Relaxed structures from a DFT study of atomic Cl adsorbed on β-Si3N4(0001) with 6.0 Cl and 6.0 NH per nm²

They can include metastable forms and reference structures, such as a clean host or a free molecule. Learned potentials proposed many of the starting structures, and made any amorphous part.

A slab (Cl10H27N60Si45, net moment 1 μB), relaxed in r2SCAN+rVV10 with the first 60 atoms held:
142
Lattice="13.1581 0 0 -6.5791 11.3953 0 0 0 26" pbc="T T F"
H 10.907 0.976 5
H 6.859 1.361 5
H 1.971 1.461 5
H 4.328 4.775 5
H 0.28 5.159 5
H 8.55 5.26 5
H -2.251 8.573 5
H 6.859 8.957 5
H 1.971 9.058 5
H 4.546 1.866 5.36
H -0.657 2.727 5.36
H 9.268 3.005 5.359
H -2.033 5.664 5.36
H 5.922 6.525 5.36
H 2.689 6.803 5.359
H 4.546 9.463 5.36
H -0.657 10.323 5.36
H -3.89 10.602 5.359
N 8.772 0 6.197
Si 10.487 0.212 6.197
Si 7.731 1.379 6.197
Si 1.52 2.207 6.197
N -0.203 2.392 6.197
N 4.609 2.426 6.197
N 8.752 2.779 6.197
N 2.193 3.798 6.197
Si 3.908 4.011 6.197
Si 1.152 5.177 6.197
Si 8.099 6.006 6.197
N -1.97 6.225 6.197
N 6.376 6.191 6.197
N 2.173 6.577 6.197
N -4.386 7.597 6.197
Si -2.672 7.809 6.197
Si 7.731 8.975 6.197
Si 1.52 9.804 6.197
N -0.203 9.989 6.197
N 4.609 10.023 6.197
N -4.406 10.375 6.197
N 4.386 0 7.649
N 10.985 1.02 7.649
N 1.97 1.372 7.649
N 6.782 1.406 7.649
Si 5.059 1.591 7.649
Si -1.152 2.42 7.649
Si 9.251 3.586 7.649
N -2.193 3.799 7.649
N 4.406 4.818 7.649
N 0.203 5.205 7.649
N 8.549 5.171 7.649
Si -1.52 5.389 7.649
Si 5.427 6.218 7.649
Si 2.672 7.384 7.649
N 4.386 7.597 7.649
N -2.173 8.617 7.649
N 1.97 8.969 7.649
N 6.782 9.003 7.649
Si 5.059 9.188 7.649
Si -1.152 10.017 7.649
Si -3.908 11.183 7.649
N 8.769 -0.001 9.113
Si 10.488 0.202 9.098
Si 7.736 1.385 9.096
Si 1.514 2.206 9.101
N -0.212 2.382 9.093
N 4.622 2.416 9.101
N 8.755 2.788 9.089
N 2.196 3.796 9.104
Si 3.912 4.001 9.102
Si 1.162 5.182 9.097
Si 8.088 6.012 9.095
N -1.959 6.22 9.092
N 6.361 6.188 9.1
N 2.178 6.591 9.1
N -4.386 7.599 9.104
Si -2.668 7.804 9.101
Si 7.736 8.984 9.1
Si 1.508 9.803 9.103
N -0.218 9.988 9.102
N 4.615 10.012 9.099
N -4.403 10.387 9.099
Si -1.164 2.408 10.545
Si 9.266 3.614 10.527
N 0.215 5.19 10.548
N 8.554 5.181 10.543
Si -1.498 5.381 10.542
N 4.386 0 10.635
N 10.969 1.016 10.552
N 1.972 1.379 10.557
N 6.792 1.414 10.562
Si 5.066 1.586 10.565
N -2.184 3.799 10.607
N 4.398 4.806 10.561
Si 5.415 6.205 10.562
Si 2.665 7.398 10.563
N 4.384 7.594 10.648
N -2.182 8.612 10.56
N 1.967 8.983 10.564
N 6.789 8.996 10.556
Si 5.07 9.181 10.56
Si -1.165 10.008 10.567
Si -3.909 11.194 10.561
N -0.158 2.413 11.91
N 4.568 2.45 11.945
N 8.801 2.72 11.892
N -2.017 6.245 11.904
N 6.436 6.186 11.924
N 2.147 6.519 11.925
N -0.16 10.025 11.942
N 4.565 10.068 11.923
N -4.412 10.314 11.93
Si 10.465 0.216 11.999
Si 7.777 1.386 11.971
Si 1.516 2.22 11.999
Si 3.886 3.999 12.005
Si 1.16 5.149 11.994
Si 8.114 6.016 11.99
Si -2.691 7.788 11.995
Si 7.744 8.954 11.997
Si 1.515 9.823 12.009
N 8.763 0.005 12.09
N 2.192 3.79 12.062
N 8.77 7.59 12.052
H 9.286 2.966 12.745
H 4.474 1.881 12.782
H -0.619 2.661 12.776
H -1.984 5.728 12.773
H 5.981 6.448 12.789
H 2.607 6.778 12.788
H 4.556 9.536 12.784
H -0.625 10.307 12.804
H -3.936 10.572 12.788
Cl 10.98 1.091 13.8
Cl 1.939 1.349 13.809
Cl 6.914 1.749 13.847
Cl 4.387 4.889 13.802
Cl 8.625 5.129 13.785
Cl 0.142 5.153 13.793
Cl -2.163 8.54 13.828
Cl 2.031 8.942 13.803
Cl 6.725 8.95 13.794
Cl 5.038 0.118 14.642

A slab (Cl10H27N60Si45, net moment 1 μB), relaxed in r2SCAN+rVV10 with the first 60 atoms held:
142
Lattice="13.1581 0 0 -6.5791 11.3953 0 0 0 26" pbc="T T F"
H 10.907 0.976 5
H 6.859 1.361 5
H 1.971 1.461 5
H 4.328 4.775 5
H 0.28 5.159 5
H 8.55 5.26 5
H -2.251 8.573 5
H 6.859 8.957 5
H 1.971 9.058 5
H 4.546 1.866 5.36
H -0.657 2.727 5.36
H 9.268 3.005 5.359
H -2.033 5.664 5.36
H 5.922 6.525 5.36
H 2.689 6.803 5.359
H 4.546 9.463 5.36
H -0.657 10.323 5.36
H -3.89 10.602 5.359
N 8.772 0 6.197
Si 10.487 0.212 6.197
Si 7.731 1.379 6.197
Si 1.52 2.207 6.197
N -0.203 2.392 6.197
N 4.609 2.426 6.197
N 8.752 2.779 6.197
N 2.193 3.798 6.197
Si 3.908 4.011 6.197
Si 1.152 5.177 6.197
Si 8.099 6.006 6.197
N -1.97 6.225 6.197
N 6.376 6.191 6.197
N 2.173 6.577 6.197
N -4.386 7.597 6.197
Si -2.672 7.809 6.197
Si 7.731 8.975 6.197
Si 1.52 9.804 6.197
N -0.203 9.989 6.197
N 4.609 10.023 6.197
N -4.406 10.375 6.197
N 4.386 0 7.649
N 10.985 1.02 7.649
N 1.97 1.372 7.649
N 6.782 1.406 7.649
Si 5.059 1.591 7.649
Si -1.152 2.42 7.649
Si 9.251 3.586 7.649
N -2.193 3.799 7.649
N 4.406 4.818 7.649
N 0.203 5.205 7.649
N 8.549 5.171 7.649
Si -1.52 5.389 7.649
Si 5.427 6.218 7.649
Si 2.672 7.384 7.649
N 4.386 7.597 7.649
N -2.173 8.617 7.649
N 1.97 8.969 7.649
N 6.782 9.003 7.649
Si 5.059 9.188 7.649
Si -1.152 10.017 7.649
Si -3.908 11.183 7.649
N 8.771 0 9.104
Si 10.488 0.204 9.098
Si 7.734 1.384 9.099
Si 1.513 2.207 9.1
N -0.214 2.387 9.096
N 4.617 2.419 9.097
N 8.751 2.792 9.097
N 2.193 3.797 9.104
Si 3.91 4.004 9.099
Si 1.159 5.182 9.097
Si 8.091 6.008 9.099
N -1.964 6.217 9.093
N 6.365 6.189 9.097
N 2.177 6.589 9.098
N -4.386 7.598 9.111
Si -2.67 7.802 9.095
Si 7.735 8.984 9.102
Si 1.511 9.806 9.099
N -0.216 9.985 9.098
N 4.619 10.015 9.098
N -4.401 10.388 9.104
N 10.965 1.024 10.549
N 4.391 4.825 10.55
N 0.206 5.193 10.546
Si -1.508 5.374 10.542
N 4.386 0.001 10.648
N 1.978 1.383 10.556
N 6.784 1.393 10.551
Si 5.068 1.59 10.559
Si -1.163 2.41 10.553
Si 9.244 3.598 10.556
N 10.961 3.794 10.634
N 8.56 5.186 10.554
Si 5.419 6.213 10.557
Si 2.67 7.398 10.558
N 4.387 7.599 10.647
N -2.184 8.617 10.551
N 1.976 8.981 10.552
N 6.791 8.991 10.557
Si 5.072 9.186 10.56
Si -1.161 10.013 10.557
Si -3.911 11.194 10.571
N -0.149 2.404 11.916
N 4.572 2.481 11.922
N 8.721 2.728 11.922
N 6.439 6.195 11.921
N -2.022 6.251 11.906
N 2.139 6.529 11.922
N -0.145 9.998 11.925
N 4.569 10.078 11.919
N -4.417 10.315 11.943
Si 10.461 0.222 11.993
Si 7.732 1.361 11.995
Si 1.53 2.233 11.994
N 2.19 3.808 12.05
Si 3.883 4.022 11.993
Si 1.153 5.16 11.991
Si 8.115 6.02 12.001
Si -2.696 7.795 11.975
Si 7.733 8.959 12.008
Si 1.536 9.822 11.995
N 8.768 0.004 12.06
N -4.382 7.602 12.087
H 4.557 1.95 12.784
H -0.609 2.652 12.783
H 9.178 2.992 12.786
H -2.032 5.721 12.768
H 5.982 6.475 12.78
H 2.595 6.792 12.786
H 4.58 9.553 12.784
H -0.585 10.339 12.77
H -4.014 10.612 12.828
Cl 10.966 1.101 13.794
Cl 2.023 1.377 13.794
Cl 6.717 1.354 13.793
Cl 4.385 4.904 13.792
Cl 8.623 5.143 13.801
Cl 0.135 5.158 13.788
Cl -2.005 8.527 13.806
Cl 2.046 8.949 13.797
Cl 6.685 8.93 13.782
Cl -3.43 10.059 15.478

A slab (Cl10H27N60Si45, net moment 1 μB), relaxed in r2SCAN+rVV10 with the first 60 atoms held:
142
Lattice="13.1581 0 0 -6.5791 11.3953 0 0 0 26" pbc="T T F"
H 10.907 0.976 5
H 6.859 1.361 5
H 1.971 1.461 5
H 4.328 4.775 5
H 0.28 5.159 5
H 8.55 5.26 5
H -2.251 8.573 5
H 6.859 8.957 5
H 1.971 9.058 5
H 4.546 1.866 5.36
H -0.657 2.727 5.36
H 9.268 3.005 5.359
H -2.033 5.664 5.36
H 5.922 6.525 5.36
H 2.689 6.803 5.359
H 4.546 9.463 5.36
H -0.657 10.323 5.36
H -3.89 10.602 5.359
N 8.772 0 6.197
Si 10.487 0.212 6.197
Si 7.731 1.379 6.197
Si 1.52 2.207 6.197
N -0.203 2.392 6.197
N 4.609 2.426 6.197
N 8.752 2.779 6.197
N 2.193 3.798 6.197
Si 3.908 4.011 6.197
Si 1.152 5.177 6.197
Si 8.099 6.006 6.197
N -1.97 6.225 6.197
N 6.376 6.191 6.197
N 2.173 6.577 6.197
N -4.386 7.597 6.197
Si -2.672 7.809 6.197
Si 7.731 8.975 6.197
Si 1.52 9.804 6.197
N -0.203 9.989 6.197
N 4.609 10.023 6.197
N -4.406 10.375 6.197
N 4.386 0 7.649
N 10.985 1.02 7.649
N 1.97 1.372 7.649
N 6.782 1.406 7.649
Si 5.059 1.591 7.649
Si -1.152 2.42 7.649
Si 9.251 3.586 7.649
N -2.193 3.799 7.649
N 4.406 4.818 7.649
N 0.203 5.205 7.649
N 8.549 5.171 7.649
Si -1.52 5.389 7.649
Si 5.427 6.218 7.649
Si 2.672 7.384 7.649
N 4.386 7.597 7.649
N -2.173 8.617 7.649
N 1.97 8.969 7.649
N 6.782 9.003 7.649
Si 5.059 9.188 7.649
Si -1.152 10.017 7.649
Si -3.908 11.183 7.649
N 8.772 0.001 9.11
Si 10.488 0.205 9.095
Si 7.736 1.387 9.101
Si 1.511 2.209 9.099
N -0.216 2.388 9.098
N 4.619 2.418 9.098
N 8.758 2.791 9.104
N 2.191 3.799 9.104
Si 3.908 4.003 9.098
Si 1.155 5.183 9.099
Si 8.092 6.006 9.1
N -1.963 6.217 9.097
N 6.365 6.186 9.096
N 2.172 6.59 9.097
N -4.386 7.596 9.104
Si -2.669 7.803 9.098
Si 7.738 8.981 9.097
Si 1.512 9.807 9.099
N -0.214 9.987 9.097
N 4.615 10.016 9.093
N -4.402 10.387 9.098
N 4.386 4.823 10.549
N -2.188 8.623 10.549
N 6.785 8.99 10.546
Si 5.071 9.172 10.542
N 4.387 0.002 10.647
N 10.974 1.021 10.551
N 1.976 1.384 10.552
N 6.79 1.393 10.556
Si 5.072 1.589 10.56
Si -1.161 2.417 10.557
Si 9.247 3.597 10.571
N -2.194 3.8 10.649
N 0.205 5.191 10.551
N 8.557 5.181 10.556
Si -1.512 5.388 10.559
Si 5.416 6.208 10.553
Si 2.665 7.397 10.556
N 4.382 7.592 10.634
N 1.982 8.985 10.554
Si -1.16 10.011 10.557
Si -3.909 11.196 10.558
N -0.145 2.401 11.924
N 4.569 2.482 11.918
N 8.738 2.719 11.944
N 6.431 6.202 11.916
N -2.007 6.279 11.922
N 2.141 6.526 11.922
N -0.14 9.993 11.921
N 4.559 10.051 11.906
N -4.441 10.328 11.922
Si 10.463 0.199 11.975
Si 7.732 1.362 12.007
Si 1.536 2.225 11.995
Si 3.881 4.021 11.993
Si 1.152 5.159 11.995
Si 8.109 6.031 11.995
N -4.389 7.606 12.05
Si -2.696 7.821 11.992
Si 7.732 8.958 11.99
Si 1.537 9.819 12.001
N 8.776 0.005 12.087
N 2.189 3.803 12.06
H 4.579 1.957 12.784
H -0.584 2.745 12.77
H 9.139 3.016 12.829
H -2.023 5.748 12.784
H 5.971 6.45 12.783
H 2.598 6.791 12.786
H 4.549 9.521 12.768
H -0.596 10.273 12.781
H -3.985 10.59 12.787
Cl 11.153 0.937 13.805
Cl 6.68 1.329 13.779
Cl 2.045 1.352 13.797
Cl 4.386 4.9 13.793
Cl 0.137 5.151 13.793
Cl 8.602 5.177 13.795
Cl -2.194 8.702 13.792
Cl 2.046 8.942 13.8
Cl 6.713 8.956 13.788
Cl 9.693 2.432 15.486

A slab (Cl10H27N60Si45, net moment 1 μB), relaxed in r2SCAN+rVV10 with the first 60 atoms held:
142
Lattice="13.1581 0 0 -6.5791 11.3953 0 0 0 26" pbc="T T F"
H 10.907 0.976 5
H 6.859 1.361 5
H 1.971 1.461 5
H 4.328 4.775 5
H 0.28 5.159 5
H 8.55 5.26 5
H -2.251 8.573 5
H 6.859 8.957 5
H 1.971 9.058 5
H 4.546 1.866 5.36
H -0.657 2.727 5.36
H 9.268 3.005 5.359
H -2.033 5.664 5.36
H 5.922 6.525 5.36
H 2.689 6.803 5.359
H 4.546 9.463 5.36
H -0.657 10.323 5.36
H -3.89 10.602 5.359
N 8.772 0 6.197
Si 10.487 0.212 6.197
Si 7.731 1.379 6.197
Si 1.52 2.207 6.197
N -0.203 2.392 6.197
N 4.609 2.426 6.197
N 8.752 2.779 6.197
N 2.193 3.798 6.197
Si 3.908 4.011 6.197
Si 1.152 5.177 6.197
Si 8.099 6.006 6.197
N -1.97 6.225 6.197
N 6.376 6.191 6.197
N 2.173 6.577 6.197
N -4.386 7.597 6.197
Si -2.672 7.809 6.197
Si 7.731 8.975 6.197
Si 1.52 9.804 6.197
N -0.203 9.989 6.197
N 4.609 10.023 6.197
N -4.406 10.375 6.197
N 4.386 0 7.649
N 10.985 1.02 7.649
N 1.97 1.372 7.649
N 6.782 1.406 7.649
Si 5.059 1.591 7.649
Si -1.152 2.42 7.649
Si 9.251 3.586 7.649
N -2.193 3.799 7.649
N 4.406 4.818 7.649
N 0.203 5.205 7.649
N 8.549 5.171 7.649
Si -1.52 5.389 7.649
Si 5.427 6.218 7.649
Si 2.672 7.384 7.649
N 4.386 7.597 7.649
N -2.173 8.617 7.649
N 1.97 8.969 7.649
N 6.782 9.003 7.649
Si 5.059 9.188 7.649
Si -1.152 10.017 7.649
Si -3.908 11.183 7.649
N 8.774 -0.001 9.104
Si 10.491 0.204 9.1
Si 7.741 1.385 9.095
Si 1.509 2.211 9.098
N -0.216 2.393 9.099
N 4.616 2.419 9.089
N 8.757 2.792 9.099
N 2.193 3.801 9.113
Si 3.91 4.003 9.096
Si 1.157 5.188 9.103
Si 8.087 6.007 9.101
N -1.96 6.214 9.1
N 6.361 6.184 9.101
N 2.179 6.59 9.102
N 8.769 7.596 9.104
Si -2.672 7.798 9.097
Si 7.732 8.981 9.101
Si 1.513 9.804 9.101
N -0.213 9.982 9.092
N 4.617 10.014 9.099
N -4.41 10.388 9.093
N 6.788 1.397 10.543
Si 5.075 1.563 10.527
N -2.192 8.613 10.548
Si -1.17 10.002 10.542
Si -3.912 11.199 10.545
N 10.975 1.018 10.556
N 1.974 1.388 10.552
Si -1.163 2.414 10.56
Si 9.245 3.603 10.562
N -2.194 3.801 10.648
N 4.408 4.806 10.562
N 0.216 5.2 10.564
N 8.543 5.183 10.561
Si -1.505 5.388 10.563
Si 5.419 6.215 10.566
Si 2.67 7.4 10.567
N 4.386 7.597 10.635
N 1.97 8.979 10.56
N 6.787 8.997 10.557
Si 5.069 9.183 10.561
N -2.198 11.386 10.607
N -0.142 2.408 11.923
N 4.532 2.413 11.891
N 8.719 2.729 11.923
N 6.417 6.214 11.945
N -2.008 6.277 11.925
N 2.181 6.522 11.942
N -0.163 10.019 11.904
N 4.559 10.059 11.93
N -4.411 10.325 11.91
Si 10.461 0.211 11.997
Si 7.732 1.36 11.99
Si 1.533 2.224 11.999
Si 3.891 3.967 11.97
Si 1.17 5.172 12.01
Si 8.099 6.03 12.004
Si -2.7 7.816 11.994
Si 7.743 8.973 11.999
Si 1.511 9.832 11.996
N 8.767 0.005 12.051
N 2.202 3.804 12.09
N 8.764 7.602 12.062
H 4.503 1.869 12.744
H -0.599 2.681 12.784
H 9.172 2.992 12.789
H -2.009 5.75 12.789
H 5.971 6.58 12.783
H 2.66 6.784 12.804
H 4.546 9.518 12.788
H -0.628 10.243 12.774
H -3.966 10.6 12.776
Cl 10.968 1.095 13.794
Cl 2.033 1.341 13.8
Cl 6.708 1.362 13.785
Cl 4.638 4.531 13.846
Cl 0.148 5.164 13.803
Cl 8.619 5.151 13.802
Cl -2.189 8.696 13.793
Cl 1.898 8.999 13.828
Cl 6.778 9.041 13.809
Cl 4.163 6.973 14.638

A slab (Cl10H27N60Si45, net moment 1 μB), relaxed in r2SCAN+rVV10 with the first 60 atoms held:
142
Lattice="13.1581 0 0 -6.5791 11.3953 0 0 0 26" pbc="T T F"
H 10.91 0.98 5
H 6.86 1.36 5
H 1.97 1.46 5
H 4.33 4.78 5
H 0.28 5.16 5
H 8.55 5.26 5
H -2.25 8.57 5
H 6.86 8.96 5
H 1.97 9.06 5
H 4.55 1.87 5.36
H -0.66 2.73 5.36
H 9.27 3 5.36
H -2.03 5.66 5.36
H 5.92 6.52 5.36
H 2.69 6.8 5.36
H 4.55 9.46 5.36
H -0.66 10.32 5.36
H -3.89 10.6 5.36
N 8.77 0 6.2
Si 10.49 0.21 6.2
Si 7.73 1.38 6.2
Si 1.52 2.21 6.2
N -0.2 2.39 6.2
N 4.61 2.43 6.2
N 8.75 2.78 6.2
N 2.19 3.8 6.2
Si 3.91 4.01 6.2
Si 1.15 5.18 6.2
Si 8.1 6.01 6.2
N -1.97 6.22 6.2
N 6.38 6.19 6.2
N 2.17 6.58 6.2
N 8.768 7.6 6.2
Si -2.67 7.81 6.2
Si 7.73 8.98 6.2
Si 1.52 9.8 6.2
N -0.2 9.99 6.2
N 4.61 10.02 6.2
N -4.41 10.38 6.2
N 4.39 0 7.65
N 10.98 1.02 7.65
N 1.97 1.37 7.65
N 6.78 1.41 7.65
Si 5.06 1.59 7.65
Si -1.15 2.42 7.65
Si 9.25 3.59 7.65
N -2.19 3.8 7.65
N 4.41 4.82 7.65
N 0.2 5.2 7.65
N 8.55 5.17 7.65
Si -1.52 5.39 7.65
Si 5.43 6.22 7.65
Si 2.67 7.38 7.65
N 4.39 7.6 7.65
N -2.17 8.62 7.65
N 1.97 8.97 7.65
N 6.78 9 7.65
Si 5.06 9.19 7.65
Si -1.15 10.02 7.65
Si -3.91 11.18 7.65
N 8.767 0 9.107
Si 10.484 0.202 9.099
Si 7.732 1.386 9.101
Si 1.514 2.206 9.102
N -0.212 2.384 9.094
N 4.617 2.417 9.1
N 8.748 2.793 9.094
N 2.196 3.797 9.104
Si 3.913 4.003 9.101
Si 1.161 5.181 9.096
Si 8.09 6.01 9.1
N -1.962 6.22 9.09
N 6.364 6.192 9.101
N 2.177 6.589 9.1
N -4.384 7.6 9.113
Si -2.667 7.804 9.097
Si 7.735 8.985 9.104
Si 1.509 9.806 9.103
N -0.218 9.984 9.103
N 4.619 10.014 9.101
N -4.401 10.387 9.104
N 10.965 1.017 10.55
Si -1.17 2.405 10.543
Si 9.246 3.602 10.546
N 0.209 5.194 10.544
Si -1.504 5.362 10.528
N 4.386 0 10.636
N 1.97 1.382 10.561
N 6.787 1.402 10.558
Si 5.069 1.587 10.562
N 10.961 3.79 10.608
N 4.396 4.817 10.557
N 8.555 5.187 10.555
Si 5.416 6.212 10.561
Si 2.665 7.401 10.562
N 4.384 7.6 10.648
N -2.171 8.605 10.563
N 1.964 8.982 10.562
N 6.795 8.998 10.565
Si 5.074 9.186 10.564
Si -1.16 10.014 10.567
Si -3.909 11.198 10.568
N -0.162 2.422 11.905
N 4.559 2.463 11.931
N 8.747 2.729 11.911
N -2.046 6.213 11.893
N 6.437 6.207 11.925
N 2.139 6.527 11.924
N -0.162 10.013 11.946
N 4.572 10.075 11.926
N -4.399 10.32 11.943
Si 10.458 0.219 11.995
Si 7.743 1.375 12
Si 1.511 2.235 11.996
Si 3.882 4.01 11.998
Si 1.153 5.158 11.991
Si 8.112 6.023 12.001
Si -2.688 7.766 11.971
Si 7.749 8.97 12.011
Si 1.52 9.828 12.005
N 8.765 0.005 12.064
N 2.188 3.804 12.052
N -4.377 7.603 12.091
H -2.075 5.669 12.746
H 4.546 1.922 12.789
H -0.626 2.649 12.775
H 9.192 3.003 12.777
H 5.979 6.477 12.786
H 2.591 6.791 12.79
H 4.568 9.547 12.789
H -0.608 10.38 12.784
H -3.922 10.581 12.806
Cl 10.97 1.099 13.795
Cl 1.902 1.401 13.828
Cl 6.777 1.442 13.809
Cl 4.388 4.894 13.795
Cl 8.612 5.14 13.802
Cl 0.129 5.16 13.786
Cl -1.941 8.333 13.847
Cl 2.04 8.95 13.803
Cl 6.728 8.964 13.804
Cl -2.42 10.767 14.653
